Relaxed structures: amorphous Sb39Ge27Se34

A learned potential made each cell by melting and quenching, and DFT then relaxed it at 0 K.

A cell of the glass, with its volume free (Ge26Sb38Se33), relaxed in r2SCAN+rVV10:
97
Lattice="14.1188 0 0 0 14.1188 0 0 0 14.1188" pbc="T T T"
Se 2.013 5.919 0.014
Sb 0.818 13.466 0.286
Ge 12.192 7.537 0.476
Sb 11.072 1.215 0.807
Sb 9.601 6.223 0.894
Sb 6.781 5.146 0.971
Sb 2.796 9.331 0.956
Sb 0.282 10.721 0.967
Se 10.573 10.912 1.126
Se 6.448 11.1 1.139
Ge 2.618 3.615 1.197
Sb 9.037 13.144 1.179
Se 6.575 0.898 1.322
Ge 4.082 11.597 1.331
Ge 0.128 6.426 1.483
Sb 8.371 8.66 1.907
Se 13.194 4.406 2.107
Ge 7.542 2.931 2.29
Se 9.932 2.682 2.617
Se 2.841 0.709 2.743
Sb 12.77 14.018 2.743
Se 4.125 4.507 2.94
Se 6.261 7.119 2.896
Se 1.382 7 3.44
Se 11.665 7.825 3.649
Ge 13.802 11.025 3.635
Sb 4.043 12.656 3.817
Ge 0.732 1.174 3.957
Ge 13.871 8.571 4.162
Sb 8.191 0.29 4.343
Ge 8.178 7.65 4.369
Ge 3.669 2.6 4.513
Se 7.019 2.617 4.62
Sb 11.137 11.251 4.693
Se 1.239 3.304 4.772
Se 7.623 11.193 4.897
Se 9.103 5.551 5.018
Sb 11.078 0.036 5.192
Sb 1.722 11.626 5.248
Sb 4.442 9.457 5.319
Ge 11.196 6.484 5.616
Se 0.976 13.969 5.941
Se 12.525 4.639 6.091
Ge 6.986 9.145 6.052
Sb 3.148 7.084 6.391
Ge 7.199 13.043 6.433
Sb 5.679 5.728 6.524
Se 0.017 8.308 6.551
Se 4.927 13.214 7.175
Ge 11.801 8.15 7.361
Ge 0.097 5.845 7.535
Sb 10.611 10.521 7.496
Sb 4.643 3.286 7.653
Sb 9.098 2.661 7.886
Sb 12.305 0.002 8.042
Sb 4.362 10.722 7.977
Se 8.291 12.673 8.511
Se 8.736 6.873 8.622
Sb 6.994 9.616 8.714
Sb 0.089 2.127 8.81
Se 3.149 7.722 8.916
Se 2.175 0.504 9.033
Sb 5.863 7.005 9.083
Sb 0.856 10.524 9.089
Ge 12.526 11.618 9.072
Ge 6.764 2.726 9.21
Se 12.664 7.003 9.227
Sb 9.868 0.473 9.605
Sb 10.989 4.126 9.608
Sb 2.983 4.217 9.812
Sb 5.814 0.58 10.532
Ge 1.71 12.655 10.479
Ge 9.027 5.671 10.616
Ge 7.025 4.332 11.036
Ge 13.451 1.635 11.312
Sb 3.289 1.783 11.348
Se 11.13 2.26 11.522
Se 10.073 9.079 11.468
Sb 4.249 11.687 11.491
Sb 11.555 12.341 11.473
Se 0.595 9.618 11.565
Sb 4.709 5.392 11.839
Ge 13.942 13.395 11.913
Ge 0.722 5.235 12.055
Sb 3.129 9.149 12.178
Ge 9.025 7.215 12.546
Se 12.506 6.104 12.623
Sb 6.933 10.559 12.719
Se 8.515 13.406 12.748
Se 6.665 7.925 12.778
Ge 6.969 1.15 12.994
Se 8.153 3.292 12.978
Se 0.247 2.956 13.114
Sb 11.884 9.961 13.116
Se 4.418 3.286 13.517
Sb 3.607 13.475 13.652
Ge 12.083 3.962 14.071

A cell of the glass, with its volume free (Ge28Sb40Se35), relaxed in r2SCAN+rVV10:
103
Lattice="14.3371 0 0 0 14.3371 0 0 0 14.3371" pbc="T T T"
Se 11.353 11 0.134
Se 12.183 1.009 0.217
Sb 3.805 5.564 0.253
Ge 7.176 13.682 0.465
Sb 13.56 6.293 0.553
Ge 4.708 13.964 0.629
Ge 13.336 9.812 0.664
Se 2.952 8.597 0.777
Se 9.359 3.684 0.9
Se 7.424 6.998 0.936
Sb 1.944 3.366 0.97
Ge 2.681 10.926 1.127
Ge 9.574 5.99 1.368
Se 0.433 11.366 1.744
Se 0.762 0.582 1.775
Ge 7.184 3.468 1.942
Ge 5.932 10.098 2.06
Se 7.807 11.791 2.111
Se 12.532 4.391 2.28
Sb 10.23 9.911 2.315
Ge 7.325 1.002 2.36
Se 12.6 8.509 2.533
Se 3.961 2.735 2.695
Se 9.569 0.386 2.965
Se 3.984 11.424 3.042
Sb 3.598 0.076 3.052
Sb 13.064 13.772 3.133
Ge 0.481 4.289 3.157
Sb 3.88 6.203 3.587
Sb 10.873 6.125 3.775
Sb 1.113 6.743 3.981
Ge 7.333 4.892 4.104
Se 5.999 0.182 4.201
Se 10.799 11.353 4.326
Ge 8.677 12.818 4.339
Sb 12.025 1.827 4.367
Ge 6.227 9.383 4.448
Se 9.549 4.142 4.807
Sb 7.987 7.443 4.943
Se 0.246 13.023 5.11
Sb 0.394 2.519 5.189
Ge 4.139 8.327 5.15
Sb 3.636 3.87 5.282
Sb 2.086 10.007 5.506
Se 6.189 3.723 5.885
Se 12.92 8.235 6.009
Sb 6.406 11.239 6.415
Sb 8.156 1.401 6.491
Sb 11.024 0.279 6.603
Ge 1.125 6.229 6.661
Se 3.189 0.612 7.059
Sb 13.595 4.318 7.128
Ge 13.631 13.877 7.162
Ge 4.637 7.432 7.355
Sb 11.128 7.192 7.605
Sb 3.691 11.221 7.626
Se 3.24 5.465 7.665
Sb 7.259 6.998 7.741
Sb 0.608 8.629 7.655
Se 13.477 11.605 7.92
Sb 10.25 10.029 8.063
Ge 7.555 9.645 8.306
Sb 7.111 13.887 8.35
Ge 1.156 0.769 8.371
Sb 8.812 3.471 8.369
Se 11.088 2.051 8.661
Ge 4.812 0.837 8.807
Se 3.753 8.981 9.017
Se 4.889 3.139 9.432
Sb 0.648 3.184 9.409
Sb 9.784 12.754 9.534
Sb 12.623 7.089 10.056
Ge 6.357 10.892 10.225
Ge 13.403 11.196 10.313
Ge 7.093 2.925 10.429
Se 11.016 4.967 10.539
Ge 1.723 13.954 10.521
Se 4.117 13.733 10.611
Ge 13.011 1.675 10.664
Sb 5.614 6.515 10.918
Sb 11.057 9.495 10.864
Sb 8.605 8.01 11.145
Se 1.285 11.708 11.114
Sb 11.998 13.392 11.222
Se 8.428 11.745 11.508
Sb 6.933 0.557 11.653
Sb 2.891 5.926 11.872
Ge 9.358 5.753 12.147
Se 0.89 1.135 12.219
Sb 5.543 9.092 12.207
Ge 7.039 4.659 12.262
Se 9.27 1.551 12.398
Sb 2.561 8.756 12.53
Sb 11.951 3.149 12.72
Se 14.232 4.442 13.131
Se 13.979 8.57 13.11
Sb 4.603 1.653 13.185
Sb 7.979 9.077 13.747
Se 3.378 12.365 13.712
Sb 10.209 13.828 13.659
Se 11.004 6.77 13.908
Ge 14.223 13.833 13.975
Ge 5.768 3.774 14.256

A cell of the glass, with its volume free (Ge26Sb38Se33), relaxed in r2SCAN+rVV10:
97
Lattice="14.1232 0 0 0 14.1232 0 0 0 14.1232" pbc="T T T"
Ge 4.208 4.332 0.077
Sb 8.373 11.645 0.069
Sb 10.179 13.889 0.113
Sb 13.602 7.523 0.24
Se 9.666 4.129 0.341
Sb 3.334 7.854 0.441
Ge 6.977 6.925 0.883
Ge 10.211 9.752 0.859
Se 4.086 13.543 0.982
Sb 0.71 5.055 1.174
Sb 0.098 0.41 1.587
Se 6.455 2.931 1.651
Ge 11.191 3.029 1.823
Ge 7.953 4.845 1.823
Sb 1.956 10.011 1.76
Sb 12.059 12.688 2.019
Sb 4.574 11.233 2.147
Sb 11.472 7.062 2.216
Sb 5.023 7.56 2.871
Se 9.724 1.457 2.994
Se 2.965 2.492 2.972
Sb 12.813 4.655 3.204
Se 1.481 12.885 3.39
Sb 8.884 10.034 3.595
Ge 5.252 2.668 3.663
Ge 1.454 8.379 3.86
Se 8.872 5.093 4.034
Ge 13.087 8.187 3.992
Sb 2.89 6.086 4.275
Ge 2.336 0.671 4.423
Ge 6.746 6.183 4.539
Se 12.307 10.381 4.489
Se 6.012 0.664 4.663
Se 12.862 1.694 4.664
Sb 6.174 10.053 4.817
Se 5.532 4.248 5.461
Ge 9.518 8.27 5.633
Sb 9.441 1.195 5.654
Se 1.651 9.942 5.656
Ge 9.414 11.513 5.751
Se 11.017 13.24 5.847
Ge 0.707 1.689 5.899
Ge 4.089 0.684 6.095
Se 12.986 7.188 6.26
Se 7.208 12.107 6.288
Ge 10.75 6.076 6.359
Se 7.182 7.834 6.384
Sb 11.526 3 6.543
Se 1.276 3.927 6.469
Se 3.711 7.056 6.665
Ge 12.712 9.801 6.927
Ge 1.686 8.321 7.518
Se 10.079 9.905 7.476
Se 4.204 12.893 7.474
Sb 3.534 2.971 7.607
Se 0.274 12.399 7.696
Ge 0.292 0.669 8.101
Sb 8.043 3.701 8.123
Se 3.333 9.915 8.614
Sb 6.134 1.669 8.783
Ge 4.068 5.601 8.776
Se 10.372 6.247 8.794
Se 6.576 5.775 8.885
Sb 12.091 1.573 9.016
Sb 8.453 14.083 9.088
Sb 0.247 5.952 9.421
Ge 1.699 11.66 9.468
Sb 6.886 11.712 9.688
Ge 3.421 13.507 9.73
Sb 2.092 1.657 9.794
Sb 12.161 7.822 9.881
Se 10.685 11.708 10.527
Sb 4.097 8.434 10.657
Sb 5.898 3.62 10.908
Sb 12.779 3.914 10.856
Se 0.34 10.366 10.936
Sb 8.839 3.566 10.963
Se 8.303 8.68 11.315
Ge 5.068 12.632 11.372
Se 8.893 0.995 11.457
Se 13.45 14.042 11.545
Ge 8.618 11.054 11.594
Sb 1.639 7.206 11.731
Se 2.67 4.771 12.008
Ge 3.823 10.65 12.263
Sb 11.746 6.384 12.417
Ge 11.739 12.627 12.462
Se 4.539 2.111 12.713
Sb 0.545 3.237 13.043
Se 5.858 5.891 13.108
Ge 1.368 11.034 13.116
Sb 1.409 13.772 13.184
Sb 6.043 0.003 13.422
Sb 9.279 7.674 13.468
Sb 5.509 9.674 14.041
Se 12.339 1.963 14.094
Sb 12.705 10.749 14.095

A cell of the glass, with its volume free (Ge28Sb40Se35), relaxed in r2SCAN+rVV10:
103
Lattice="14.5201 0 0 0 14.5201 0 0 0 14.5201" pbc="T T T"
Ge 7.186 1.27 0.012
Sb 13.544 5.053 0.409
Ge 12.614 10.568 0.449
Sb 3.401 2.498 0.584
Ge 5.515 9.733 0.745
Sb 0.831 1.153 0.757
Sb 7.672 3.769 0.879
Se 10.46 11.35 0.879
Se 12.877 8.274 1.145
Se 8.613 14.44 1.405
Se 11.44 4.022 1.519
Ge 0.755 8.168 1.48
Se 13.987 12.045 1.652
Se 9.081 6.925 2.027
Sb 1.712 10.623 2.068
Se 3.836 8.649 2.446
Se 4.814 5.619 2.659
Se 6.657 10.733 2.708
Ge 4.359 2.014 3.086
Sb 0.719 3.995 3.125
Ge 6.205 3.698 3.196
Ge 10.824 5.709 3.171
Sb 7.845 0.971 3.629
Sb 5.274 14.088 3.683
Sb 1.105 6.769 3.857
Se 12.619 1.082 4.043
Sb 7.457 7.532 3.957
Ge 4.811 10.056 4.132
Sb 11.699 13.123 4.079
Se 1.675 13.407 4.132
Sb 12.524 7.678 4.222
Se 10.915 9.71 4.31
Ge 2.616 2.814 4.586
Ge 3.695 6.382 4.651
Se 9.93 4.232 4.865
Ge 7.688 4.999 4.903
Sb 9.02 13.441 5.17
Sb 13.526 4.107 5.393
Sb 0.612 10.019 5.445
Ge 1.518 0.819 5.578
Ge 9.234 8.685 5.643
Sb 3.034 11.639 5.622
Ge 5.027 8.191 5.87
Ge 5.008 0.099 6.337
Sb 13.561 1.393 6.447
Sb 3.511 4.432 6.494
Se 7.949 10.508 6.463
Se 12.432 12.845 6.559
Se 5.967 2.259 6.73
Se 12.424 7.016 6.781
Ge 0.975 5.283 6.862
Sb 9.87 0.898 7.033
Se 7.418 4.946 7.431
Sb 1.355 8.024 7.385
Se 2.882 0.142 7.454
Ge 10.242 7.608 7.628
Sb 13.244 10.519 7.728
Sb 6.748 7.496 7.911
Sb 3.777 9.309 8.035
Se 6.301 13.484 8.042
Ge 7.482 1.083 8.187
Ge 9.838 5.179 8.493
Ge 9.071 11.1 8.545
Sb 10.42 13.437 9.027
Ge 2.474 2.746 9.135
Se 0.422 4.462 9.08
Se 10.691 9.412 9.175
Sb 14.309 12.777 9.357
Sb 4.478 6.877 9.586
Se 0.267 8.695 9.6
Se 7.241 10.29 9.91
Se 2.233 12.088 10.011
Se 10.344 2.59 10.053
Se 0.879 1.266 10.332
Ge 7.906 2.287 10.386
Ge 14.037 6.382 10.574
Se 8.9 6.057 10.814
Sb 6.485 4.608 10.92
Ge 8.746 13.473 11.173
Se 3.926 3.075 11.284
Ge 2.32 14.133 11.313
Sb 4.805 0.617 11.397
Sb 6.407 12.147 11.479
Sb 5.138 8.794 11.673
Se 10.275 11.74 11.77
Se 1.45 5.699 12.084
Sb 13.135 12.849 12.124
Ge 8.447 1.045 12.46
Ge 10.347 2.572 12.483
Sb 2.44 9.252 12.527
Se 13.317 10.303 12.695
Se 12.291 6.007 12.751
Sb 14.266 2.855 13.189
Sb 9.873 5.161 13.185
Ge 9.371 10.15 13.479
Se 12.091 1.43 13.585
Sb 1.155 13.351 13.569
Sb 6.873 7.744 13.723
Sb 5.665 5.095 13.754
Se 7.271 11.508 13.864
Sb 2.396 6.942 14.186
Sb 4.803 0.139 14.282
Sb 3.414 11.295 14.27

A cell of the glass, with its volume free (Ge26Sb38Se33), relaxed in r2SCAN+rVV10:
97
Lattice="14.2677 0 0 0 14.2677 0 0 0 14.2677" pbc="T T T"
Sb 5.338 9.233 0.095
Se 1.884 10.514 0.336
Ge 7.229 1.677 0.406
Se 8.586 11.493 0.449
Sb 8.147 8.924 0.631
Se 12.128 10.06 0.758
Sb 11.4 0.243 0.876
Ge 1.822 5.264 1.137
Se 1.674 2.872 1.226
Ge 14.133 11.258 1.43
Sb 14.142 13.928 1.543
Se 8.803 3.17 1.611
Ge 10.7 11.855 1.603
Sb 4.375 5.873 1.793
Se 11.19 5.972 1.953
Ge 12.625 4.025 2.162
Sb 5.35 11.433 2.434
Se 3.317 14.182 2.355
Sb 7.144 13.855 2.613
Sb 2.974 8.25 2.795
Sb 5.144 1.623 3.237
Sb 0.208 5.673 3.254
Sb 7.54 9.796 3.315
Se 7.554 5.846 3.415
Se 11.912 2.386 3.814
Sb 14.162 10.182 3.822
Ge 9.885 5.772 3.919
Se 10.256 11.312 3.967
Ge 2.393 13.845 4.541
Sb 9.251 0.071 4.578
Se 2.143 4.433 4.599
Sb 4.211 10.074 4.725
Se 0.688 1.259 4.829
Sb 12.522 12.4 4.753
Ge 2.922 6.665 4.924
Ge 6.927 7.671 4.863
Ge 10.279 3.62 5.033
Ge 1.922 11.442 4.967
Se 8.204 2.418 5.094
Se 10.572 7.541 5.315
Ge 4.288 0.703 5.626
Se 5.067 6.382 6.028
Se 5.635 12.954 6.133
Se 1.316 7.752 6.331
Ge 7.953 13.525 6.804
Sb 8.585 7.856 7.031
Sb 12.576 10.552 7.004
Sb 14.221 0.15 7.055
Ge 11.371 3.577 7.261
Sb 7.942 5.008 7.381
Sb 13.773 4.689 7.496
Sb 1.07 11.492 7.508
Se 8.465 11.285 7.586
Sb 3.946 2.399 7.679
Sb 11.524 0.96 7.759
Sb 12.763 7.405 7.985
Sb 2.455 9.048 8.255
Sb 4.447 12.464 8.502
Se 7.795 0.826 8.573
Ge 4.643 6.945 8.559
Se 9.82 4.188 9.007
Ge 5.458 0.671 9.104
Sb 1.714 1.203 9.126
Ge 6.597 10.929 9.12
Se 6.281 5.195 9.315
Sb 11.371 11.941 9.273
Se 6.447 8.555 9.361
Ge 14.245 3.178 9.702
Sb 10.519 7.477 9.773
Sb 0.519 7.782 9.966
Se 13.829 12.267 10.271
Sb 12.062 1.845 10.464
Se 3.193 4.772 10.566
Se 3.285 11.182 11.114
Sb 10.942 9.871 11.269
Se 7.364 11.641 11.274
Se 5.323 1.149 11.368
Sb 11.794 5.633 11.595
Ge 6.704 3.225 11.721
Ge 1.189 3.947 11.715
Sb 3.165 7.083 11.796
Ge 13.2 14.056 11.76
Sb 13.756 9.695 11.861
Ge 5.351 11.152 12.471
Se 8.745 1.73 12.587
Se 9.523 5.57 12.786
Se 11.266 13.24 12.867
Ge 1.097 5.986 13.149
Ge 2.441 12.368 13.142
Sb 2.575 2.085 13.175
Ge 0.804 0.038 13.338
Se 13.249 7.227 13.294
Sb 5.441 6.41 13.452
Se 4.656 13.094 13.746
Ge 9.951 3.439 13.837
Sb 12.589 2.976 13.939
Se 5.537 3.466 13.956

A cell of the glass, with its volume free (Ge28Sb40Se35), relaxed in r2SCAN+rVV10:
103
Lattice="14.4465 0 0 0 14.4465 0 0 0 14.4465" pbc="T T T"
Sb 4.823 11.444 0.038
Sb 10.654 11.824 0.144
Ge 2.812 9.504 0.24
Sb 7.565 5.106 0.472
Se 0.434 6.712 0.675
Se 14.38 2.679 0.751
Ge 2.562 5.556 0.779
Ge 8.685 7.942 0.898
Ge 11.313 5.245 1.265
Sb 4.33 7.477 1.342
Sb 13.108 10.281 1.357
Se 3.247 0.709 1.612
Sb 6.904 10.138 1.635
Sb 7.25 0.996 1.706
Sb 9.456 3.294 1.73
Sb 12.274 13.7 1.719
Ge 9.012 11.701 2.221
Ge 1.473 2.035 2.472
Se 10.504 7.188 2.61
Sb 13.472 5.005 2.824
Ge 2.6 4.189 2.918
Sb 0.039 12.317 2.939
Sb 6.701 5.889 3.146
Ge 8.815 13.976 3.176
Se 10.938 0.691 3.427
Sb 12.987 7.781 3.587
Sb 3.563 11.913 3.61
Sb 4.659 0.198 3.757
Ge 4.062 8.049 3.912
Se 9.766 10.258 4.031
Sb 4.97 3.83 4.13
Ge 8.757 4.376 4.211
Se 1.742 8.874 4.165
Se 0.469 1.052 4.437
Sb 5.736 10.161 4.36
Se 1.384 5.386 4.683
Se 12.195 3.734 4.896
Sb 12.958 11.041 5.068
Se 7.907 2.476 5.411
Se 7.905 13.526 5.354
Sb 2.747 1.486 5.67
Ge 9.47 11.819 5.81
Ge 10.28 5.431 5.906
Sb 4.163 6.06 5.856
Ge 12.163 7.024 6.045
Se 8.329 7.402 6.029
Ge 2.782 11.824 6.165
Sb 14.426 3.837 6.345
Se 11.569 12.783 6.435
Sb 1.803 8.479 6.777
Ge 0.574 10.916 6.771
Sb 10.036 1.734 6.854
Se 3.937 9.924 7.164
Se 11.641 8.999 7.341
Se 8.22 10.912 7.627
Sb 3.254 13.952 7.638
Se 13.638 5.972 7.65
Sb 6.383 6.744 7.682
Ge 9.315 8.806 7.738
Se 13.666 0.797 7.874
Sb 10.121 4.3 8.347
Sb 7.259 4.142 8.499
Se 3.732 4.572 8.725
Ge 0.88 13.833 8.856
Se 0.112 11.569 9.009
Se 6.661 14.121 9.01
Sb 9.338 0.675 9.48
Ge 3.347 6.915 9.739
Ge 12.124 0.99 9.778
Sb 10.324 12.331 9.782
Se 8.654 8.088 9.857
Sb 1.574 3.832 10.027
Se 5.38 10.728 10.142
Ge 10.669 6.776 10.3
Sb 4.918 1.514 10.392
Se 12.353 8.396 10.804
Ge 6.442 12.717 10.915
Se 1.201 0.239 11.014
Se 12.823 2.955 11.046
Ge 7.232 4.923 11.062
Se 1.395 6.142 11.11
Se 12.223 13.474 11.256
Ge 10.365 3.036 11.488
Ge 5.16 6.299 11.516
Se 8.56 11.805 11.629
Ge 2.568 12.721 11.752
Sb 7.034 2.474 12.102
Se 2.838 2.84 12.138
Se 2.97 8.872 12.282
Ge 5.13 9.825 12.332
Sb 9.567 5.502 12.366
Sb 4.867 14.081 12.623
Se 6.555 7.933 12.651
Ge 3.815 4.822 13.156
Ge 12.325 8.386 13.258
Se 9.901 8.973 13.546
Sb 12.846 5.728 13.571
Sb 0.4 10.549 13.643
Sb 13.297 0.674 13.834
Sb 10.549 1.703 13.852
Sb 8.546 14.112 13.959
Se 1.601 12.815 14.076
Sb 5.509 3.159 14.438
